Relaxed structures: Pm-3m ScAl3(111) on Fm-3m NaBr(100)

3 cells of ScAl3(111) on 5 of NaBr(100), with [10-1] along [001]; the film is strained by +2.1% and −1.8% in the plane and +0.1% along its normal. The learned potential PET-MAD placed the film on the substrate, for up to three pairs of terminations. DFT then relaxed up to 6 Å on each side of the interface, with the rest of the substrate held and the rest of the film rigid, and the same atoms of each slab alone.

The interface (45 Al, 35 Br, 35 Na and 15 Sc atoms), relaxed in r2SCAN+rVV10:
130
Lattice="4.165 4.165 0 -12.4949 8.3299 0 0 0 44.8" pbc="T T F"
Br -2.081 2.077 7.226
Br -6.246 6.242 7.226
Br -2.081 6.242 7.226
Br -10.411 10.407 7.226
Br -6.246 10.407 7.226
Na -4.162 4.162 7.355
Na 0.003 4.162 7.355
Na -8.327 8.327 7.355
Na -4.162 8.327 7.355
Na -8.327 12.492 7.355
Na -2.074 2.085 10.217
Na -6.239 6.25 10.217
Na -2.074 6.25 10.217
Na -10.404 10.415 10.217
Na -6.239 10.415 10.217
Br -4.165 4.162 10.254
Br 0 4.162 10.254
Br -8.33 8.327 10.254
Br -4.165 8.327 10.254
Br -8.33 12.492 10.254
Na 0 0 13.187
Br -2.083 2.082 13.187
Br 2.083 2.082 13.187
Na -4.165 4.165 13.187
Na 0 4.165 13.187
Br -6.247 6.247 13.187
Br -2.082 6.247 13.187
Na -8.33 8.33 13.187
Na -4.165 8.33 13.187
Br -6.247 10.412 13.187
Br 0 0 16.132
Na -2.083 2.082 16.132
Na 2.083 2.082 16.132
Br -4.165 4.165 16.132
Br 0 4.165 16.132
Na -6.247 6.247 16.132
Na -2.082 6.247 16.132
Br -8.33 8.33 16.132
Br -4.165 8.33 16.132
Na -6.247 10.412 16.132
Na 0 0 19.077
Br -2.083 2.082 19.077
Br 2.083 2.082 19.077
Na -4.165 4.165 19.077
Na 0 4.165 19.077
Br -6.247 6.247 19.077
Br -2.082 6.247 19.077
Na -8.33 8.33 19.077
Na -4.165 8.33 19.077
Br -6.247 10.412 19.077
Na -2.046 2.126 21.942
Na 2.163 2.162 22.017
Br -4.23 4.141 22.033
Br 0.049 4.198 21.991
Na -6.337 6.182 22.018
Na -2.115 6.188 22.014
Br -4.222 8.239 22.032
Br -8.335 8.333 22.003
Br -12.416 8.398 21.997
Na -6.242 10.405 21.96
Br -1.969 2.171 24.785
Br -6.261 10.402 24.831
Na 0.195 0.204 24.896
Na 0.135 4.258 24.903
Na -8.35 8.34 24.914
Na -4.276 4.038 24.957
Br -6.506 6.068 25.022
Br -2.16 6.082 24.997
Na -4.356 8.122 24.95
Br -10.194 10.624 25.048
Al -1.519 1.688 28.084
Al -6.326 10.782 28.066
Al 0.608 3.889 28.212
Sc -2.144 4.539 28.201
Al -4.874 5.255 28.202
Sc -7.667 5.912 28.177
Al -0.029 6.625 28.162
Al -2.91 7.3 28.207
Al -5.574 8.003 28.163
Al -8.472 8.629 28.194
Al -11.246 9.264 28.165
Sc -9.157 11.396 28.224
Al -2.646 2.858 30.533
Al -0.536 4.981 30.549
Al -6.069 6.377 30.542
Al -8.884 7.068 30.537
Al -4.03 8.442 30.543
Al -7.481 11.917 30.543
Sc 0.141 2.191 30.588
Al 2.21 4.284 30.554
Al -3.337 5.672 30.559
Sc -1.25 7.748 30.606
Sc -6.799 9.147 30.59
Al -9.588 9.8 30.554
Al -0.325 0.579 32.941
Al 1.757 2.661 32.938
Al -1.019 3.355 32.935
Al -3.797 4.049 32.938
Al -6.573 4.743 32.935
Sc 1.064 5.437 32.937
Al -1.713 6.133 32.941
Sc -4.489 6.825 32.937
Al -7.266 7.521 32.941
Sc -10.043 8.213 32.937
Al -5.185 9.602 32.938
Al -7.961 10.296 32.935
Al -1.51 1.74 35.316
Al 0.595 3.844 35.316
Sc -2.186 4.521 35.252
Al -4.958 5.232 35.316
Sc -7.739 5.909 35.252
Al -0.103 6.604 35.315
Al -2.898 7.293 35.316
Al -5.656 7.992 35.315
Al -8.451 8.682 35.316
Al -11.209 9.381 35.315
Al -6.346 10.785 35.316
Sc -9.128 11.462 35.252
Sc 0.099 2.237 37.628
Sc -1.289 7.791 37.628
Sc -6.842 9.179 37.628
Al -2.688 2.887 37.707
Al 2.193 4.31 37.72
Al -0.549 5.026 37.707
Al -3.36 5.698 37.72
Al -6.102 6.415 37.707
Al -8.914 7.087 37.72
Al -11.656 7.803 37.707
Al -4.076 8.441 37.707
Al -9.63 9.829 37.707

The strained slab of Pm-3m ScAl3(111) alone (45 Al and 15 Sc atoms), relaxed in r2SCAN+rVV10:
60
Lattice="4.165 4.165 0 -12.4949 8.3299 0 0 0 23.04" pbc="T T F"
Al -1.536 1.709 6.688
Al 0.61 3.851 6.697
Al -4.944 5.239 6.697
Al -0.088 6.574 6.677
Al -2.925 7.262 6.688
Al -5.641 7.962 6.677
Al -8.478 8.651 6.688
Al -11.195 9.351 6.677
Al -6.332 10.793 6.697
Sc -2.18 4.498 6.85
Sc -7.733 5.887 6.85
Sc -9.122 11.44 6.85
Al -2.672 2.854 9.126
Al 2.187 4.288 9.132
Al -0.541 4.983 9.127
Al -3.366 5.676 9.132
Al -6.094 6.371 9.127
Al -8.92 7.065 9.132
Al -4.06 8.407 9.126
Al -9.613 9.796 9.126
Al -7.483 11.924 9.127
Sc 0.117 2.193 9.174
Sc -1.271 7.746 9.174
Sc -6.825 9.134 9.174
Al -0.346 0.575 11.524
Al 1.735 2.657 11.521
Al -1.041 3.351 11.518
Al -3.818 4.045 11.521
Al -6.594 4.739 11.518
Sc 1.043 5.433 11.52
Al -1.734 6.129 11.524
Sc -4.511 6.821 11.52
Al -7.288 7.517 11.524
Sc -10.064 8.209 11.52
Al -5.207 9.598 11.521
Al -7.982 10.292 11.518
Sc -2.208 4.517 13.835
Sc -7.761 5.905 13.835
Sc -9.149 11.458 13.835
Al -1.531 1.736 13.899
Al 0.574 3.84 13.899
Al -4.979 5.228 13.899
Al -0.124 6.6 13.898
Al -2.92 7.289 13.899
Al -5.678 7.988 13.898
Al -8.473 8.678 13.899
Al -11.231 9.377 13.898
Al -6.368 10.781 13.899
Sc 0.078 2.233 16.211
Sc -1.31 7.787 16.211
Sc -6.864 9.175 16.211
Al -2.71 2.883 16.29
Al 2.172 4.306 16.303
Al -0.571 5.022 16.29
Al -3.382 5.694 16.303
Al -6.124 6.411 16.29
Al -8.935 7.082 16.303
Al -11.677 7.799 16.29
Al -4.098 8.437 16.29
Al -9.651 9.825 16.29
